Relaxed structures from a DFT study of the reaction O-Zr(NEtMe)3* + H2O → O-Zr(NEtMe)2(OH)* + HNEtMe (co-reactant's ligand exchange; following O-H* + Zr(NEtMe)4 → O-Zr(NEtMe)3* + HNEtMe; the grafted Zr is bonded to two O of the surface) on hydroxylated monoclinic ZrO2(-111), with 4.5 bridging OH per nm²

They can include metastable forms and reference structures, such as a clean host or a free molecule. Learned potentials proposed many of the starting structures, and made any amorphous part.

A slab (C9H35N3O78Zr37), relaxed in r2SCAN+rVV10 with the first 45 atoms held:
162
Lattice="11.9703 0 0 -4.9808 11.1149 0 0 0 30" pbc="T T F"
H 0.136 2.003 6.001
H 6.455 5.707 6.001
H 0.808 9.414 6
H 7.439 2.711 6.131
H 1.79 6.416 6.131
H -3.862 10.115 6.135
O -0.314 2.757 6.399
O 6.005 6.461 6.4
O 0.357 10.167 6.4
O 7.946 3.331 6.665
O 2.297 7.037 6.664
O -3.355 10.739 6.665
O 10.665 0.424 7.316
O 5.014 4.129 7.315
O -0.636 7.834 7.316
O 4.149 0.677 7.63
O 8.146 0.699 7.563
Zr 9.684 2.355 7.648
O -1.501 4.382 7.631
O 2.496 4.404 7.561
Zr 4.033 6.059 7.648
O -3.155 8.109 7.562
O 4.819 8.087 7.63
Zr -1.617 9.764 7.648
Zr 3.741 2.632 8.046
Zr -1.91 6.337 8.046
Zr 4.411 10.042 8.046
Zr 6.226 0.108 8.101
Zr 0.575 3.813 8.1
Zr 6.894 7.518 8.101
O 1.751 2.014 8.175
O 8.07 5.719 8.178
O 2.42 9.424 8.178
Zr 0.501 0.4 8.405
Zr 6.821 4.106 8.405
Zr 1.17 7.811 8.405
O 5.89 2.14 8.743
O 0.24 5.845 8.743
O 6.559 9.55 8.743
O -0.659 2.231 9.026
O 5.661 5.936 9.027
O 0.01 9.641 9.027
O 8.57 3.07 9.241
O 2.919 6.775 9.241
O -2.731 10.48 9.241
O 3.784 2.985 9.993
O -1.848 6.718 10
O 4.462 10.419 9.976
O 6.669 0.198 10.307
O 1.036 3.89 10.34
O 7.359 7.592 10.316
O 0.251 0.315 10.542
O 6.565 4.022 10.542
O 0.912 7.725 10.547
Zr 5.556 2.029 10.838
Zr 6.236 9.434 10.839
Zr -0.106 5.751 10.887
O -1.399 4.17 11.03
O 4.921 7.879 11.037
O 4.246 0.459 11.082
Zr -0.278 2.331 11.167
Zr 6.045 6.041 11.158
Zr 2.971 7.257 11.245
Zr 0.396 9.746 11.175
Zr 8.622 3.562 11.251
Zr -2.682 10.937 11.287
O 9.734 1.743 11.384
O 4.074 5.425 11.382
O -1.549 9.136 11.434
Zr 8.427 0.174 11.558
Zr 2.771 3.86 11.593
Zr -2.843 7.555 11.611
O 1.784 1.827 11.928
O 8.118 5.586 11.89
O 2.459 9.291 11.855
O 7.293 1.998 12.098
O 1.655 5.705 12.13
O -3.999 9.388 12.085
O 4.558 2.917 12.433
O 5.227 10.389 12.391
O -1.08 6.604 12.502
O -0.241 2.772 13.2
O 6.067 6.419 13.169
O 0.445 10.179 13.218
O 8.962 3.632 13.38
O 3.324 7.371 13.379
O -2.372 10.99 13.553
O 8.09 0.045 13.658
O 2.414 3.737 13.687
O -3.145 7.472 13.727
Zr 7.816 5.476 14.011
Zr 2.2 9.177 13.994
Zr 1.493 1.746 14.054
Zr 7.796 2.088 14.302
Zr 2.107 5.784 14.308
O 0.93 7.588 14.337
Zr 5.22 10.654 14.345
Zr 4.591 3.271 14.366
O 6.596 3.882 14.366
O 6.326 8.827 14.422
Zr -3.665 9.41 14.366
O 0.258 0.139 14.511
Zr -1.051 6.961 14.555
O 5.845 1.49 14.802
O 9.826 1.519 14.759
Zr -1.362 3.525 14.783
O 4.166 5.202 14.755
Zr 4.951 7.251 14.751
Zr -0.568 11.043 14.831
O 0.188 5.187 14.862
O -2.342 5.407 15.047
O 3.321 1.763 15.081
O -1.475 9.043 15.118
O 3.957 9.201 15.152
O 6.739 6.424 15.722
O 1.203 10.02 15.729
O 0.38 2.607 15.778
O 8.672 3.096 16.045
O 3.101 6.846 16.013
H 7.232 7.177 16.099
H 0.874 3.292 16.241
H 1.763 10.595 16.259
H 8.211 3.844 16.441
H 2.709 7.64 16.393
O -3.783 8.952 16.375
H 0.72 8.216 16.91
H 1.804 0.535 16.981
H 1.021 6.488 17.11
N -1.028 7.036 17.103
H 6.11 1.476 17.212
H 8.466 5.8 17.208
N -1.169 10.959 17.192
H -1.087 4.935 17.294
Zr -2.093 8.934 17.263
C 0.375 7.314 17.426
H 2.93 1.778 17.474
C 2.691 0.719 17.594
C -1.432 5.83 17.84
C 9.052 5.726 18.123
H 0.612 10.262 18.066
C 5.641 1.294 18.181
C -0.098 11.085 18.202
H 4.975 2.135 18.388
H 0.537 7.434 18.508
H 6.673 8.647 18.473
H 7.057 10.364 18.508
H 2.418 0.532 18.641
H 8.829 4.765 18.593
H -0.894 5.81 18.799
H 8.729 6.52 18.8
H 6.418 1.295 18.948
C 6.894 9.485 19.135
H -0.542 10.956 19.199
N -2.637 8.958 19.284
H -0.618 8.506 19.729
H 6.021 9.671 19.763
C -3.872 9.192 20.011
C -1.587 8.623 20.226
H 7.876 8.314 20.641
H -3.724 10.027 20.719
H -1.795 7.679 20.755
H -1.458 9.402 20.994

A slab (C9H37N3O79Zr37), relaxed in r2SCAN+rVV10 with the first 45 atoms held:
165
Lattice="11.9703 0 0 -4.9808 11.1149 0 0 0 30" pbc="T T F"
H 0.136 2.003 6.001
H 6.455 5.707 6.001
H 0.808 9.414 6
H 7.439 2.711 6.131
H 1.79 6.416 6.131
H -3.862 10.115 6.135
O -0.314 2.757 6.399
O 6.005 6.461 6.4
O 0.357 10.167 6.4
O 7.946 3.331 6.665
O 2.297 7.037 6.664
O -3.355 10.739 6.665
O 10.665 0.424 7.316
O 5.014 4.129 7.315
O -0.636 7.834 7.316
O 4.149 0.677 7.63
O 8.146 0.699 7.563
Zr 9.684 2.355 7.648
O -1.501 4.382 7.631
O 2.496 4.404 7.561
Zr 4.033 6.059 7.648
O -3.155 8.109 7.562
O 4.819 8.087 7.63
Zr -1.617 9.764 7.648
Zr 3.741 2.632 8.046
Zr -1.91 6.337 8.046
Zr 4.411 10.042 8.046
Zr 6.226 0.108 8.101
Zr 0.575 3.813 8.1
Zr 6.894 7.518 8.101
O 1.751 2.014 8.175
O 8.07 5.719 8.178
O 2.42 9.424 8.178
Zr 0.501 0.4 8.405
Zr 6.821 4.106 8.405
Zr 1.17 7.811 8.405
O 5.89 2.14 8.743
O 0.24 5.845 8.743
O 6.559 9.55 8.743
O -0.659 2.231 9.026
O 5.661 5.936 9.027
O 0.01 9.641 9.027
O 8.57 3.07 9.241
O 2.919 6.775 9.241
O -2.731 10.48 9.241
O 3.79 2.99 9.991
O -1.848 6.725 9.999
O 4.464 10.428 9.977
O 6.677 0.199 10.313
O 1.036 3.893 10.333
O 7.358 7.596 10.318
O 0.251 0.316 10.544
O 6.567 4.023 10.543
O 0.91 7.724 10.547
Zr 5.563 2.027 10.838
Zr -0.108 5.752 10.889
Zr 6.225 9.444 10.856
O -1.403 4.173 11.013
O 4.915 7.876 11.027
O 4.249 0.461 11.068
Zr -0.277 2.333 11.163
Zr 8.623 3.564 11.247
Zr 6.045 6.048 11.153
Zr 2.969 7.254 11.243
Zr 0.4 9.75 11.169
Zr -2.677 10.937 11.279
O 9.741 1.746 11.398
O 4.077 5.426 11.383
O -1.545 9.135 11.432
Zr 8.447 0.163 11.579
Zr 2.773 3.864 11.583
Zr -2.843 7.556 11.609
O 1.794 1.834 11.909
O 8.114 5.594 11.887
O 2.456 9.288 11.856
O 7.301 1.997 12.105
O 1.649 5.7 12.126
O -3.991 9.386 12.086
O 4.557 2.911 12.433
O 5.208 10.35 12.415
O -1.093 6.596 12.511
O -0.211 2.835 13.183
O 6.07 6.442 13.167
O 0.44 10.184 13.214
O 8.958 3.66 13.372
O 3.309 7.352 13.374
O -2.329 11.002 13.537
O 8.083 0.041 13.689
O 2.422 3.741 13.683
O -3.148 7.491 13.743
Zr 1.509 1.754 14.019
Zr 7.809 5.485 14.005
Zr 2.194 9.166 13.985
O 0.264 0.158 14.296
Zr 7.798 2.097 14.289
Zr 2.1 5.777 14.31
O 0.915 7.581 14.335
Zr -3.658 9.441 14.337
Zr 4.589 3.275 14.363
O 6.594 3.89 14.359
Zr 5.2 10.66 14.423
O 6.344 8.833 14.491
Zr -1.064 6.97 14.566
O 9.834 1.556 14.686
Zr -1.363 3.549 14.749
Zr 4.939 7.254 14.744
O 5.844 1.499 14.8
O 4.168 5.204 14.752
Zr -0.553 11.056 14.824
O 0.179 5.178 14.88
O 3.314 1.767 15.091
O -2.355 5.419 15.052
O -1.501 9.057 15.142
O 3.932 9.156 15.133
O 6.718 6.406 15.732
O 1.201 10.013 15.72
O 0.318 2.505 15.795
O 8.683 3.087 16.039
O 3.081 6.825 16.017
H 7.196 7.154 16.123
H 0.819 3.119 16.343
H 1.774 10.574 16.25
H 8.22 3.827 16.448
H 2.688 7.62 16.392
O -3.801 9.257 16.435
H 11.285 0.681 16.605
O 5.918 10.903 16.645
H 6.688 10.292 16.737
H 0.694 8.222 16.883
H 0.958 6.484 17.047
H 1.92 0.683 17.065
N -1.078 7.076 17.093
H 6.237 1.436 17.175
H 8.419 5.816 17.195
N -1.094 11.001 17.23
H -1.142 4.98 17.321
Zr -2.087 9.025 17.282
C 0.339 7.319 17.39
H 3.116 1.857 17.562
C 2.821 0.81 17.669
C -1.489 5.885 17.849
C 8.994 5.785 18.119
H 0.683 10.238 18.057
C 5.802 1.266 18.161
C 0.012 11.088 18.208
H 5.184 2.132 18.401
H 0.528 7.414 18.469
H 8.768 4.844 18.625
H 6.775 8.729 18.626
H 2.558 0.621 18.718
H -0.96 5.881 18.813
H 8.66 6.603 18.763
H 6.611 1.227 18.895
H 7.126 10.431 18.938
H -0.408 10.98 19.218
N -2.51 8.967 19.339
C 7.015 9.453 19.408
H -0.446 8.601 19.649
H 6.166 9.507 20.091
C -1.392 8.618 20.197
C -3.702 9.065 20.162
H -1.522 7.626 20.659
H 8.101 8.102 20.677
H -1.269 9.342 21.017
H -3.526 9.797 20.969

A slab (C9H37N3O79Zr37), relaxed in r2SCAN+rVV10 with the first 45 atoms held:
165
Lattice="11.9703 0 0 -4.9808 11.1149 0 0 0 30" pbc="T T F"
H 0.136 2.003 6.001
H 6.455 5.707 6.001
H 0.808 9.414 6
H 7.439 2.711 6.131
H 1.79 6.416 6.131
H -3.862 10.115 6.135
O -0.314 2.757 6.399
O 6.005 6.461 6.4
O 0.357 10.167 6.4
O 7.946 3.331 6.665
O 2.297 7.037 6.664
O -3.355 10.739 6.665
O 10.665 0.424 7.316
O 5.014 4.129 7.315
O -0.636 7.834 7.316
O 4.149 0.677 7.63
O 8.146 0.699 7.563
Zr 9.684 2.355 7.648
O -1.501 4.382 7.631
O 2.496 4.404 7.561
Zr 4.033 6.059 7.648
O -3.155 8.109 7.562
O 4.819 8.087 7.63
Zr -1.617 9.764 7.648
Zr 3.741 2.632 8.046
Zr -1.91 6.337 8.046
Zr 4.411 10.042 8.046
Zr 6.226 0.108 8.101
Zr 0.575 3.813 8.1
Zr 6.894 7.518 8.101
O 1.751 2.014 8.175
O 8.07 5.719 8.178
O 2.42 9.424 8.178
Zr 0.501 0.4 8.405
Zr 6.821 4.106 8.405
Zr 1.17 7.811 8.405
O 5.89 2.14 8.743
O 0.24 5.845 8.743
O 6.559 9.55 8.743
O -0.659 2.231 9.026
O 5.661 5.936 9.027
O 0.01 9.641 9.027
O 8.57 3.07 9.241
O 2.919 6.775 9.241
O -2.731 10.48 9.241
O 3.792 2.987 9.991
O -1.853 6.719 9.991
O 4.454 10.399 9.984
O 6.674 0.188 10.319
O 1.029 3.874 10.322
O 7.349 7.597 10.312
O 0.247 0.312 10.539
O 6.566 4.02 10.541
O 0.918 7.731 10.543
Zr 5.558 2.029 10.847
Zr 6.23 9.434 10.843
Zr -0.107 5.749 10.878
O 4.252 0.465 11.089
O -1.395 4.169 11.051
O 4.917 7.876 11.082
Zr -0.279 2.323 11.165
Zr 8.624 3.556 11.247
Zr 6.054 6.039 11.151
Zr 0.4 9.741 11.18
Zr 2.966 7.238 11.264
Zr -2.681 10.945 11.278
O 9.723 1.735 11.37
O 4.084 5.426 11.397
O -1.552 9.149 11.418
Zr 8.427 0.164 11.575
Zr 2.768 3.857 11.571
Zr -2.838 7.564 11.6
O 1.788 1.833 11.916
O 8.131 5.584 11.873
O 2.461 9.261 11.895
O 7.294 1.997 12.107
O 1.647 5.691 12.077
O -3.997 9.396 12.081
O 4.565 2.935 12.436
O 5.236 10.404 12.403
O -1.065 6.661 12.473
O -0.261 2.698 13.198
O 6.1 6.424 13.163
O 0.428 10.149 13.227
O 8.966 3.633 13.382
O 3.271 7.316 13.486
O -2.377 11.01 13.542
O 8.082 0.036 13.673
O 2.421 3.728 13.662
O -3.138 7.475 13.71
Zr 7.839 5.471 14.006
Zr 2.176 9.151 14.033
Zr 1.479 1.741 14.053
Zr 7.786 2.088 14.304
Zr 2.053 5.693 14.334
Zr -3.64 9.42 14.349
Zr 4.579 3.315 14.369
O 6.588 3.896 14.362
O 6.344 8.833 14.389
Zr 5.208 10.652 14.361
O 0.259 0.131 14.549
Zr -1.062 6.951 14.537
O 0.943 7.556 14.492
O 0.053 5.13 14.618
Zr 5.034 7.282 14.716
O 5.831 1.517 14.78
O 9.811 1.504 14.785
Zr -1.371 3.53 14.774
O 4.151 5.269 14.811
Zr -0.574 11.073 14.824
O 3.321 1.788 15.074
O -2.372 5.431 15.087
O -1.494 9.081 15.102
O 3.952 9.154 15.138
O 6.82 6.409 15.72
O 1.195 10.087 15.729
O 0.411 2.67 15.763
O 8.653 3.112 16.044
H 7.327 7.164 16.081
H 0.959 3.353 16.175
O -3.792 8.891 16.347
H 1.764 10.643 16.269
H 8.185 3.874 16.404
O 2.155 5.526 16.414
H 1.294 5.676 16.815
H 1.703 0.361 16.939
H 3.505 6.4 16.869
O 4.355 6.938 16.917
H 0.642 8.456 16.935
N -0.947 7.056 17.02
H 5.863 1.781 17.127
H 5.035 6.308 17.191
Zr -2.089 8.932 17.227
N -1.212 10.981 17.198
H 2.707 1.725 17.365
H -0.638 4.995 17.354
H -2.303 5.528 17.407
C 2.565 0.658 17.545
C 0.212 7.729 17.628
C -1.297 5.806 17.722
H 1.022 7.056 17.919
C 5.395 1.598 18.096
H 0.654 10.575 18.069
C 4.825 0.184 18.18
H 4.62 2.352 18.25
H 2.294 0.507 18.599
H 7.474 7.883 18.58
H -0.048 8.248 18.577
H 6.15 1.739 18.872
H 6.864 10.253 18.879
H 4.417 0.046 19.192
C -1.23 5.813 19.243
N -2.738 8.831 19.213
C 7.848 8.422 19.457
H -1.539 4.833 19.611
H -0.223 5.999 19.62
H -1.898 6.568 19.657
C 6.901 9.584 19.742
H 5.889 9.219 19.934
H 7.824 7.708 20.296
H -0.995 9.333 20.279
C -2.061 9.159 20.449
H 7.22 10.161 20.612
H -2.461 10.063 20.931
H -2.143 8.342 21.182

A slab (C9H37N3O79Zr37), relaxed in r2SCAN+rVV10 with the first 45 atoms held:
165
Lattice="11.9703 0 0 -4.9808 11.1149 0 0 0 30" pbc="T T F"
H 0.136 2.003 6.001
H 6.455 5.707 6.001
H 0.808 9.414 6
H 7.439 2.711 6.131
H 1.79 6.416 6.131
H -3.862 10.115 6.135
O -0.314 2.757 6.399
O 6.005 6.461 6.4
O 0.357 10.167 6.4
O 7.946 3.331 6.665
O 2.297 7.037 6.664
O -3.355 10.739 6.665
O 10.665 0.424 7.316
O 5.014 4.129 7.315
O -0.636 7.834 7.316
O 4.149 0.677 7.63
O 8.146 0.699 7.563
Zr 9.684 2.355 7.648
O -1.501 4.382 7.631
O 2.496 4.404 7.561
Zr 4.033 6.059 7.648
O -3.155 8.109 7.562
O 4.819 8.087 7.63
Zr -1.617 9.764 7.648
Zr 3.741 2.632 8.046
Zr -1.91 6.337 8.046
Zr 4.411 10.042 8.046
Zr 6.226 0.108 8.101
Zr 0.575 3.813 8.1
Zr 6.894 7.518 8.101
O 1.751 2.014 8.175
O 8.07 5.719 8.178
O 2.42 9.424 8.178
Zr 0.501 0.4 8.405
Zr 6.821 4.106 8.405
Zr 1.17 7.811 8.405
O 5.89 2.14 8.743
O 0.24 5.845 8.743
O 6.559 9.55 8.743
O -0.659 2.231 9.026
O 5.661 5.936 9.027
O 0.01 9.641 9.027
O 8.57 3.07 9.241
O 2.919 6.775 9.241
O -2.731 10.48 9.241
O 3.789 2.985 9.991
O -1.848 6.723 9.999
O 4.462 10.421 9.981
O 6.676 0.198 10.313
O 1.037 3.892 10.335
O 7.357 7.597 10.32
O 0.251 0.315 10.544
O 6.566 4.02 10.543
O 0.911 7.726 10.547
Zr 5.564 2.025 10.838
Zr -0.107 5.751 10.887
Zr 6.223 9.444 10.859
O -1.401 4.173 11.018
O 4.916 7.876 11.036
O 4.248 0.461 11.074
Zr -0.277 2.332 11.164
Zr 8.625 3.561 11.248
Zr 6.046 6.044 11.151
Zr 2.969 7.255 11.243
Zr 0.4 9.75 11.17
Zr -2.678 10.939 11.28
O 9.739 1.745 11.391
O 4.074 5.426 11.38
O -1.547 9.136 11.432
Zr 8.448 0.163 11.584
Zr 2.773 3.861 11.585
Zr -2.843 7.555 11.607
O 1.789 1.831 11.917
O 8.117 5.591 11.884
O 2.455 9.289 11.861
O 7.3 1.993 12.106
O 1.649 5.703 12.126
O -3.993 9.39 12.09
O 4.559 2.913 12.431
O 5.219 10.366 12.422
O -1.088 6.6 12.506
O -0.228 2.808 13.185
O 6.068 6.416 13.163
O 0.433 10.18 13.217
O 8.956 3.653 13.373
O 3.308 7.359 13.375
O -2.351 10.996 13.539
O 8.083 0.037 13.694
O 2.418 3.741 13.682
O -3.148 7.477 13.737
Zr 1.495 1.756 14.039
Zr 7.815 5.475 14.003
Zr 2.192 9.172 13.991
Zr 7.797 2.095 14.292
Zr 2.099 5.78 14.305
O 0.916 7.591 14.344
Zr -3.665 9.427 14.333
O 0.266 0.147 14.421
Zr 4.59 3.272 14.361
O 6.594 3.885 14.37
O 6.339 8.811 14.429
Zr 5.215 10.663 14.435
Zr -1.063 6.963 14.559
O 9.83 1.55 14.697
O 4.167 5.201 14.749
Zr 4.943 7.243 14.729
O 5.841 1.491 14.798
Zr -1.36 3.534 14.769
Zr -0.569 11.053 14.821
O 0.179 5.194 14.868
O 3.316 1.767 15.082
O -2.351 5.41 15.053
O -1.517 9.054 15.143
O 3.932 9.157 15.154
O 6.723 6.412 15.729
O 1.188 10.019 15.731
O 0.376 2.599 15.762
O 8.676 3.086 16.041
O 3.084 6.82 16.017
H 7.211 7.165 16.1
H 1.743 10.624 16.231
H 0.872 3.263 16.251
H 8.212 3.83 16.443
H 2.678 7.615 16.377
O -3.832 9.145 16.435
H 6.686 10.039 16.721
O 5.818 10.524 16.708
H 0.695 8.231 16.904
H 1.827 0.592 17.013
H 0.972 6.492 17.044
N -1.068 7.067 17.095
H 5.194 9.93 17.139
H 6.128 1.516 17.166
H 8.428 5.817 17.196
N -1.15 10.991 17.213
H -1.127 4.97 17.311
Zr -2.101 8.995 17.278
C 0.346 7.317 17.398
H 2.971 1.817 17.504
C 2.719 0.761 17.623
C -1.476 5.87 17.844
C 5.676 1.348 18.145
C 9.007 5.765 18.116
H 0.647 10.314 18.067
C 4.92 0.023 18.201
H 5.015 2.191 18.353
H 0.53 7.398 18.478
H 8.784 4.813 18.602
H 2.451 0.577 18.672
H 6.818 8.532 18.689
H -0.946 5.862 18.807
H 8.677 6.568 18.78
H 6.467 1.358 18.898
H 7.078 10.265 18.943
H -0.487 11.026 19.208
N -2.484 8.937 19.347
C 7.022 9.296 19.443
H -0.403 8.662 19.633
H 6.183 9.323 20.14
C -1.34 8.645 20.193
C -3.665 8.995 20.188
H -1.422 7.654 20.667
H 8.195 8.038 20.73
H -1.237 9.383 21.004
H -3.518 9.757 20.973

A slab (C9H37N3O79Zr37), relaxed in r2SCAN+rVV10 with the first 45 atoms held:
165
Lattice="11.9703 0 0 -4.9808 11.1149 0 0 0 30" pbc="T T F"
H 0.136 2.003 6.001
H 6.455 5.707 6.001
H 0.808 9.414 6
H 7.439 2.71 6.131
H 1.79 6.416 6.131
H -3.862 10.115 6.135
O -0.314 2.757 6.399
O 6.005 6.461 6.4
O 0.357 10.167 6.4
O 7.946 3.331 6.665
O 2.297 7.037 6.664
O -3.355 10.739 6.665
O 10.665 0.424 7.316
O 5.014 4.129 7.315
O -0.636 7.834 7.316
O 4.15 0.677 7.63
O 8.146 0.699 7.563
Zr 9.684 2.355 7.648
O -1.501 4.382 7.631
O 2.496 4.404 7.561
Zr 4.033 6.059 7.648
O -3.154 8.109 7.562
O 4.819 8.087 7.63
Zr -1.617 9.764 7.648
Zr 3.741 2.632 8.046
Zr -1.91 6.337 8.046
Zr 4.411 10.042 8.046
Zr 6.226 0.108 8.101
Zr 0.575 3.813 8.1
Zr 6.894 7.518 8.101
O 1.75 2.014 8.175
O 8.07 5.719 8.178
O 2.42 9.424 8.178
Zr 0.501 0.4 8.405
Zr 6.821 4.106 8.405
Zr 1.17 7.811 8.405
O 5.89 2.14 8.743
O 0.24 5.845 8.743
O 6.559 9.55 8.743
O -0.659 2.231 9.026
O 5.661 5.936 9.027
O 0.01 9.641 9.027
O 8.57 3.07 9.241
O 2.919 6.775 9.241
O -2.731 10.48 9.24
O 3.785 2.994 9.997
O -1.846 6.721 10
O 4.467 10.423 9.974
O 6.664 0.204 10.307
O 1.045 3.891 10.349
O 7.361 7.594 10.312
O 0.252 0.315 10.544
O 6.564 4.024 10.543
O 0.91 7.722 10.547
Zr 6.238 9.433 10.84
Zr 5.543 2.039 10.855
Zr -0.102 5.748 10.886
O -1.395 4.17 11.021
O 4.916 7.883 11.021
O 4.239 0.457 11.07
Zr -0.271 2.333 11.167
Zr 8.627 3.558 11.244
Zr 6.045 6.043 11.153
Zr 2.97 7.26 11.236
Zr 0.394 9.753 11.165
Zr -2.685 10.936 11.291
O 9.74 1.741 11.385
O 4.08 5.431 11.39
O -1.549 9.135 11.437
Zr 8.426 0.175 11.547
Zr 2.791 3.85 11.618
Zr -2.842 7.558 11.61
O 2.45 9.301 11.839
O 1.783 1.826 11.935
O 8.129 5.585 11.875
O 7.3 1.997 12.09
O 1.66 5.703 12.135
O -4.004 9.385 12.09
O 5.223 10.376 12.398
O 4.542 2.888 12.463
O -1.084 6.599 12.506
O 6.112 6.486 13.15
O -0.246 2.77 13.203
O 0.443 10.202 13.214
O 8.988 3.639 13.37
O 3.306 7.409 13.362
O 8.089 0.053 13.647
O -2.375 10.982 13.554
O 2.398 3.727 13.723
O -3.143 7.476 13.737
Zr 7.827 5.468 13.977
Zr 2.191 9.192 13.98
Zr 1.495 1.741 14.059
O 6.591 3.886 14.212
Zr 7.78 2.092 14.274
Zr 2.093 5.795 14.288
O 0.922 7.594 14.332
Zr 5.217 10.666 14.348
Zr 4.576 3.293 14.44
Zr -3.663 9.414 14.38
O 0.25 0.14 14.506
O 6.33 8.831 14.466
O 4.163 5.26 14.606
Zr -1.058 6.961 14.554
Zr 4.932 7.282 14.699
O 5.862 1.499 14.848
O 9.807 1.525 14.787
Zr -1.363 3.523 14.777
Zr -0.56 11.047 14.837
O 0.173 5.189 14.859
O 3.315 1.737 15.091
O -2.358 5.409 15.06
O -1.469 9.048 15.13
O 3.944 9.213 15.143
O 1.207 10.011 15.724
O 0.373 2.603 15.783
O 6.635 6.301 15.759
O 8.608 3.127 16.036
O 3.122 6.82 16.002
H 0.876 3.287 16.239
H 7.124 7.009 16.211
H 1.78 10.581 16.244
H 8.218 3.931 16.397
H 2.73 7.598 16.411
O -3.772 8.995 16.396
H 5.621 4.72 16.548
O 5.2 3.846 16.68
H 0.76 8.149 16.865
H 5.893 3.258 17.005
H 1.923 0.698 17.09
H 1.002 6.415 17.109
N -1.023 7.04 17.119
H 8.482 5.804 17.194
N -1.113 10.953 17.221
H 6.288 1.245 17.308
H -1.093 4.943 17.324
Zr -2.082 8.95 17.271
C 0.394 7.274 17.411
H 3.167 1.834 17.572
C 2.839 0.796 17.678
C -1.439 5.843 17.86
H 0.599 10.041 18.032
C 9.042 5.748 18.125
C -0.033 10.914 18.225
C 5.834 1.04 18.283
H 6.658 8.94 18.427
H 0.58 7.42 18.487
H 5.254 1.914 18.585
H 8.809 4.796 18.609
H 7.189 10.611 18.55
H 2.585 0.607 18.73
H -0.911 5.826 18.826
H 8.707 6.558 18.778
H 6.634 0.902 19.013
C 6.94 9.722 19.133
H -0.479 10.771 19.22
N -2.65 8.972 19.29
H -0.687 8.325 19.743
H 6.076 9.956 19.757
C -3.871 9.285 20.01
C -1.644 8.527 20.235
H 7.788 8.404 20.6
H -1.944 7.6 20.748
H -3.662 10.072 20.755
H -1.45 9.279 21.017

A slab (C6H28N2O79Zr37), relaxed in r2SCAN+rVV10 with the first 45 atoms held:
152
Lattice="11.9703 0 0 -4.9808 11.1149 0 0 0 30" pbc="T T F"
H 0.136 2.003 6.001
H 6.455 5.707 6.001
H 0.808 9.414 6
H 7.439 2.711 6.131
H 1.79 6.416 6.131
H -3.862 10.115 6.135
O -0.314 2.757 6.399
O 6.005 6.461 6.4
O 0.357 10.167 6.4
O 7.946 3.331 6.665
O 2.297 7.037 6.664
O -3.355 10.739 6.665
O 10.665 0.424 7.316
O 5.014 4.129 7.315
O -0.636 7.834 7.316
O 4.149 0.677 7.63
O 8.146 0.699 7.563
Zr 9.684 2.355 7.648
O -1.501 4.382 7.631
O 2.496 4.404 7.561
Zr 4.033 6.059 7.648
O -3.155 8.109 7.562
O 4.819 8.087 7.63
Zr -1.617 9.764 7.648
Zr 3.741 2.632 8.046
Zr -1.91 6.337 8.046
Zr 4.411 10.042 8.046
Zr 6.226 0.108 8.101
Zr 0.575 3.813 8.1
Zr 6.894 7.518 8.101
O 1.751 2.014 8.175
O 8.07 5.719 8.178
O 2.42 9.424 8.178
Zr 0.501 0.4 8.405
Zr 6.821 4.106 8.405
Zr 1.17 7.811 8.405
O 5.89 2.14 8.743
O 0.24 5.845 8.743
O 6.559 9.55 8.743
O -0.659 2.231 9.026
O 5.661 5.936 9.027
O 0.01 9.641 9.027
O 8.57 3.07 9.241
O 2.919 6.775 9.241
O -2.731 10.48 9.241
O 3.785 2.99 9.994
O -1.849 6.721 9.997
O 4.463 10.419 9.977
O 6.67 0.197 10.305
O 1.035 3.89 10.34
O 7.36 7.595 10.318
O 0.251 0.316 10.541
O 6.563 4.021 10.544
O 0.912 7.724 10.545
Zr 5.554 2.029 10.841
Zr 6.236 9.435 10.84
Zr -0.107 5.751 10.887
O -1.401 4.169 11.03
O 4.922 7.878 11.036
O 4.245 0.461 11.071
Zr -0.28 2.332 11.168
Zr 6.045 6.043 11.161
Zr 2.972 7.255 11.248
Zr 0.4 9.742 11.161
Zr 8.62 3.559 11.253
Zr -2.682 10.945 11.283
O 9.733 1.74 11.387
O 4.078 5.423 11.39
O -1.548 9.141 11.439
Zr 8.426 0.172 11.56
Zr 2.769 3.86 11.594
Zr -2.84 7.556 11.611
O 1.779 1.835 11.928
O 8.114 5.585 11.89
O 2.465 9.286 11.854
O 7.289 1.993 12.101
O 1.655 5.706 12.128
O -3.998 9.395 12.09
O 4.547 2.9 12.444
O 5.227 10.384 12.396
O -1.085 6.604 12.493
O -0.243 2.778 13.204
O 6.065 6.43 13.176
O 0.464 10.196 13.193
O 8.957 3.623 13.379
O 3.332 7.371 13.385
O -2.366 11.016 13.539
O 8.094 0.046 13.662
O 2.417 3.744 13.691
O -3.154 7.477 13.724
Zr 7.813 5.476 14.011
Zr 2.213 9.177 14
Zr 1.493 1.757 14.065
Zr 7.791 2.09 14.311
Zr 2.101 5.789 14.316
O 0.928 7.592 14.317
Zr 5.222 10.658 14.349
Zr 4.581 3.28 14.376
O 6.587 3.883 14.354
O 6.334 8.829 14.444
Zr -3.665 9.416 14.354
O 0.26 0.141 14.495
Zr -1.05 6.969 14.552
O 5.837 1.501 14.814
O 9.821 1.521 14.778
Zr -1.364 3.528 14.782
O 4.166 5.21 14.777
Zr 4.953 7.249 14.762
Zr -0.556 11.056 14.763
O 0.192 5.19 14.873
O -2.339 5.409 15.018
O 3.303 1.784 15.129
O -1.474 9.052 15.065
O 3.964 9.198 15.154
O 6.75 6.406 15.739
O 1.18 9.997 15.709
O 0.375 2.611 15.783
O 8.664 3.123 16.043
O 3.062 6.85 16.019
H 7.251 7.147 16.126
H 0.871 3.299 16.239
H 1.659 10.553 16.329
H 8.195 3.876 16.42
H 2.654 7.635 16.399
O -3.766 8.957 16.392
O -1.137 10.915 16.892
N -1.092 7.065 17.031
H 0.666 8.229 16.988
H 3.471 0.622 17.224
Zr -2.055 9.026 17.202
H -1.128 4.983 17.32
H 0.943 6.521 17.339
H 9.283 5.783 17.4
C 0.261 7.361 17.522
C -1.643 5.882 17.705
H 0.286 7.573 18.599
H 6.96 9.122 18.681
H 7.562 7.49 18.973
C -1.551 5.859 19.227
N -2.309 9.251 19.259
H -0.308 9.923 19.328
C 7.327 8.445 19.453
H -2.121 5.007 19.604
H -0.525 5.745 19.579
H -1.963 6.772 19.66
C -1.147 9.708 19.999
H 6.525 8.268 20.17
C -3.424 9.016 20.154
H -1.356 10.632 20.558
H -0.804 8.957 20.728
H -3.699 9.953 20.666
H -3.109 8.325 20.955
